Relaxed crystal structures

Mg2Rh5AlB2 (P4/mbm), relaxed in r2SCAN:
{"group": "P4/mbm", "cell": {"a": 9.324, "c": 2.907}, "sites": [["Mg", "4g", 0.1762, 0.6762, 0], ["Rh", "2c", 0, 0.5, 0.5], ["Rh", "8j", 0.0708, 0.2149, 0.5], ["Al", "2a", 0, 0, 0], ["B", "4g", 0.3739, 0.8739, 0]]}

Mg2CrIr5B2 (P4/mbm), relaxed in r2SCAN:
{"group": "P4/mbm", "cell": {"a": 9.431, "c": 2.91}, "sites": [["Mg", "4g", 0.1771, 0.6771, 0], ["Cr", "2a", 0, 0, 0], ["Ir", "2c", 0, 0.5, 0.5], ["Ir", "8j", 0.0711, 0.2155, 0.5], ["B", "4g", 0.3755, 0.8755, 0]]}

Zr2Ru5SiB2 (P4/mbm), relaxed in r2SCAN:
{"group": "P4/mbm", "cell": {"a": 9.274, "c": 3.034}, "sites": [["Zr", "4g", 0.1754, 0.6754, 0], ["Ru", "2c", 0, 0.5, 0.5], ["Ru", "8j", 0.0688, 0.2115, 0.5], ["Si", "2a", 0, 0, 0], ["B", "4g", 0.3759, 0.8759, 0]]}

Mg2Ir5GeB2 (P4/mbm), relaxed in r2SCAN:
{"group": "P4/mbm", "cell": {"a": 9.407, "c": 2.92}, "sites": [["Mg", "4g", 0.175, 0.675, 0], ["Ir", "2c", 0, 0.5, 0.5], ["Ir", "8j", 0.0727, 0.213, 0.5], ["Ge", "2a", 0, 0, 0], ["B", "4g", 0.375, 0.875, 0]]}
